Relaxed surfaces of W6Mo3Se26S16 (P3)

Miller indices refer to the conventional cell with roughly a = 9.4 Å, c = 16.9 Å. A slab's termination, or an adsorbate's site, needn't be the most stable one. Unless it was free, the lattice is the bulk crystal's, which may come from another functional.

A (0001) slab (3 Mo, 16 S, 26 Se and 6 W atoms), relaxed in r2SCAN+rVV10 with the first 9 atoms held:
51
Lattice="9.3957 0 0 -4.6978 8.1369 0 0 0 27.8478" pbc="T T F"
Se -0.687 2.476 13.621
Se 2.897 6.304 13.621
Se -2.21 7.494 13.621
Se 3.275 1.41 14.419
Se 6.537 2.131 14.419
Se 4.282 4.596 14.419
Se 0.441 3.53 15.336
Se -1.861 5.99 15.336
Se 1.421 6.754 15.336
Se 0 5.425 7.106
S 0 0 7.34
S 3.123 0.011 7.297
S 6.273 0.006 7.297
S 1.566 2.701 7.297
S 4.698 2.712 7.297
S 7.824 2.699 7.297
S 3.146 5.426 7.297
S 6.254 5.43 7.297
W -0.001 1.827 8.885
Mo 3.138 1.819 8.873
Mo 6.252 1.808 8.873
W -1.576 4.517 8.855
W 1.574 4.514 8.855
Mo 4.704 4.51 8.873
W -3.115 7.224 8.885
W 0.002 7.244 8.855
W 3.116 7.223 8.885
S 3.153 0.009 10.431
S 7.812 2.726 10.431
S 0 5.425 10.413
S 3.129 5.402 10.431
S 1.571 2.731 10.452
S 4.698 2.712 10.455
S -3.118 5.411 10.452
S 1.547 8.132 10.452
Se 0 0 10.631
Se 6.868 0.671 16.23
Se 1.845 1.854 16.23
Se 5.381 5.612 16.23
Se -1.699 3.49 18.013
Se 2.525 4.921 18.013
Se -0.826 7.863 18.013
Se -0.281 1.885 19
Se 3.205 6.951 19
Se -2.925 7.437 19
Se 4.967 0.852 19.763
Se 2.952 3.409 19.763
Se 6.174 3.876 19.763
Se 0.824 3.078 20.672
Se -2.444 5.884 20.672
Se 1.62 7.312 20.672

A (0001) slab (3 Mo, 16 S, 26 Se and 6 W atoms), relaxed in r2SCAN+rVV10 with the first 9 atoms held:
51
Lattice="9.3957 0 0 -4.6978 8.1369 0 0 0 27.847" pbc="T T F"
Se -0.439 1.894 12.511
Se 3.277 6.81 12.511
Se -2.838 7.57 12.511
Se 5.112 0.827 13.427
Se 2.858 3.296 13.427
Se 6.123 4.013 13.427
Se 0.688 2.949 14.226
Se -2.488 6.067 14.226
Se 1.8 7.258 14.226
Se -0.824 2.346 7.175
Se 3.078 6.25 7.175
Se -2.254 7.678 7.175
Se 3.222 1.549 8.084
Se 6.444 2.016 8.084
Se 4.428 4.573 8.084
Se 0.281 3.539 8.847
Se -1.773 6.124 8.847
Se 1.492 6.611 8.847
Se 6.87 0.504 9.834
Se 1.699 1.935 9.834
Se 5.524 5.698 9.834
Se -1.842 3.57 11.616
Se 2.527 4.756 11.616
Se -0.685 7.947 11.616
Se 0 5.425 17.216
S 0 0 17.442
S 3.123 0.01 17.407
S 6.264 0.019 17.427
S 1.582 2.703 17.427
S 4.698 2.712 17.417
S 7.825 2.699 17.407
S 3.145 5.427 17.407
S 6.247 5.415 17.427
W 0.001 1.828 18.995
Mo 3.143 1.81 18.998
Mo 6.257 1.817 18.998
W -1.573 4.511 18.971
W 1.577 4.519 18.971
Mo 4.694 4.51 18.998
W -3.116 7.222 18.995
W -0.004 7.243 18.971
W 3.114 7.224 18.995
S 0 5.425 20.523
S -1.567 2.729 20.562
S 1.572 2.731 20.561
S 4.698 2.712 20.575
S -3.119 5.41 20.561
S 3.118 5.416 20.562
S -1.551 8.129 20.562
S 1.547 8.133 20.561
Se 0 0 20.734

A (0001) slab (6 Mo, 32 S, 52 Se and 12 W atoms), relaxed in r2SCAN+rVV10 with the first 57 atoms held:
102
Lattice="9.3957 0 0 -4.6978 8.1369 0 0 0 43.7282" pbc="T T F"
Se -0.687 2.476 13.621
Se 2.897 6.304 13.621
Se -2.21 7.494 13.621
Se 3.275 1.41 14.419
Se 6.537 2.131 14.419
Se 4.282 4.596 14.419
Se 0.441 3.53 15.336
Se -1.861 5.99 15.336
Se 1.421 6.754 15.336
Se 6.885 0.656 16.193
Se 1.824 1.846 16.193
Se 5.385 5.634 16.193
Se -1.821 3.578 17.904
Se 2.51 4.771 17.904
Se -0.688 7.925 17.904
Se -0.439 1.894 18.762
Se 3.277 6.81 18.762
Se -2.838 7.57 18.762
Se 5.112 0.827 19.679
Se 2.858 3.296 19.679
Se 6.123 4.013 19.679
Se 0.688 2.949 20.478
Se -2.488 6.067 20.478
Se 1.8 7.258 20.478
Se 0 5.425 23.25
S 3.125 0.015 23.429
S 4.698 2.712 23.434
S 7.821 2.699 23.429
S 3.148 5.423 23.429
S 0 0 23.457
S 6.258 0.019 23.461
S 1.585 2.708 23.461
S 6.25 5.41 23.461
W 0.001 1.825 25.001
Mo 3.145 1.82 24.998
Mo 6.247 1.814 24.998
W -1.572 4.512 24.986
W 1.577 4.519 24.986
Mo 4.701 4.503 24.998
W -3.118 7.224 25.001
W -0.005 7.243 24.986
W 3.117 7.225 25.001
S 3.146 0.016 26.529
S 7.809 2.716 26.529
S 0 5.425 26.535
S 3.139 5.404 26.529
S 6.246 -0.001 26.561
S 1.575 2.728 26.561
S 4.698 2.712 26.566
S -3.122 5.409 26.561
Se 0 0 26.728
Se -0.687 2.476 29.502
Se 2.897 6.304 29.502
Se -2.21 7.494 29.502
Se 3.275 1.41 30.299
Se 6.537 2.131 30.299
Se 4.282 4.596 30.299
Se 0 5.425 7.109
S 0 0 7.343
S 3.123 0.011 7.301
S 6.273 0.006 7.3
S 1.566 2.701 7.3
S 4.698 2.712 7.3
S 7.824 2.699 7.301
S 3.146 5.426 7.301
S 6.254 5.43 7.3
W -0.001 1.827 8.889
Mo 3.138 1.819 8.876
Mo 6.252 1.808 8.876
W -1.576 4.517 8.858
W 1.574 4.514 8.858
Mo 4.704 4.51 8.876
W -3.115 7.224 8.889
W 0.002 7.244 8.858
W 3.116 7.223 8.889
S 3.153 0.009 10.434
S 7.812 2.726 10.434
S 0 5.425 10.416
S 3.129 5.402 10.434
S 1.571 2.731 10.455
S 4.698 2.712 10.459
S -3.118 5.411 10.455
S 1.547 8.132 10.455
Se 0 0 10.634
Se 0.445 3.537 31.241
Se -1.857 5.983 31.241
Se 1.413 6.754 31.241
Se 6.864 0.674 32.116
Se 1.85 1.855 32.116
Se 5.38 5.607 32.116
Se -1.69 3.488 33.909
Se 2.522 4.929 33.909
Se -0.832 7.857 33.909
Se -0.271 1.884 34.896
Se 3.202 6.96 34.896
Se -2.931 7.43 34.896
Se 4.959 0.856 35.653
Se 2.96 3.414 35.653
Se 6.175 3.866 35.653
Se 0.837 3.074 36.569
Se -2.454 5.875 36.569
Se 1.617 7.325 36.569

A (0001) slab (6 Mo, 32 S, 52 Se and 12 W atoms), relaxed in r2SCAN+rVV10 with the first 57 atoms held:
102
Lattice="9.3957 0 0 -4.6978 8.1369 0 0 0 43.7275" pbc="T T F"
Se 5.112 0.827 13.427
Se 2.858 3.296 13.427
Se 6.123 4.013 13.427
Se 0.688 2.949 14.226
Se -2.488 6.067 14.226
Se 1.8 7.258 14.226
Se 0 5.425 16.999
S 0 0 17.206
S 3.125 0.015 17.178
S 6.258 0.019 17.209
S 1.585 2.708 17.209
S 4.698 2.712 17.182
S 7.821 2.699 17.178
S 3.148 5.423 17.178
S 6.25 5.41 17.209
W 0.001 1.825 18.749
Mo 3.145 1.82 18.747
Mo 6.247 1.814 18.747
W -1.572 4.512 18.735
W 1.577 4.519 18.735
Mo 4.701 4.503 18.747
W -3.118 7.224 18.749
W -0.005 7.243 18.735
W 3.117 7.225 18.749
S 3.146 0.016 20.277
S 6.246 -0.001 20.31
S 1.575 2.728 20.31
S 4.698 2.712 20.314
S 7.809 2.716 20.277
S -3.122 5.409 20.31
S 0 5.425 20.284
S 3.139 5.404 20.277
Se 0 0 20.477
Se -0.687 2.476 23.25
Se 2.897 6.304 23.25
Se -2.21 7.494 23.25
Se 3.275 1.41 24.048
Se 6.537 2.131 24.048
Se 4.282 4.596 24.048
Se 0.441 3.53 24.965
Se -1.861 5.99 24.965
Se 1.421 6.754 24.965
Se 6.885 0.656 25.822
Se 1.824 1.846 25.822
Se 5.385 5.634 25.822
Se -1.821 3.578 27.533
Se 2.51 4.771 27.533
Se -0.688 7.925 27.533
Se -0.439 1.894 28.391
Se 3.277 6.81 28.391
Se -2.838 7.57 28.391
Se 5.112 0.827 29.308
Se 2.858 3.296 29.308
Se 6.123 4.013 29.308
Se 0.688 2.949 30.107
Se -2.488 6.067 30.107
Se 1.8 7.258 30.107
Se -0.837 2.35 7.158
Se 3.081 6.237 7.158
Se -2.244 7.687 7.158
Se 3.221 1.558 8.073
Se 6.436 2.01 8.073
Se 4.437 4.568 8.073
Se 0.271 3.541 8.831
Se -1.767 6.132 8.831
Se 1.496 6.601 8.831
Se 6.873 0.496 9.818
Se 1.691 1.937 9.818
Se 5.53 5.704 9.818
Se -1.847 3.569 11.61
Se 2.531 4.753 11.61
Se -0.684 7.953 11.61
Se -0.442 1.887 12.485
Se 3.285 6.81 12.485
Se -2.842 7.577 12.485
Se 0 5.425 33.093
S 0 0 33.319
S 3.123 0.011 33.285
S 6.264 0.019 33.305
S 1.582 2.703 33.305
S 4.698 2.712 33.294
S 7.825 2.699 33.285
S 3.146 5.427 33.285
S 6.247 5.415 33.305
W -1.573 4.511 34.849
W 1.577 4.519 34.849
W -0.004 7.243 34.849
W 0.001 1.828 34.872
Mo 3.143 1.81 34.875
Mo 6.257 1.817 34.875
Mo 4.694 4.51 34.875
W -3.116 7.222 34.872
W 3.115 7.224 34.872
S -1.567 2.729 36.439
S 1.572 2.731 36.438
S -3.119 5.41 36.438
S 0 5.425 36.401
S 3.118 5.416 36.439
S -1.551 8.13 36.439
S 1.547 8.133 36.438
S 4.698 2.712 36.452
Se 0 0 36.611
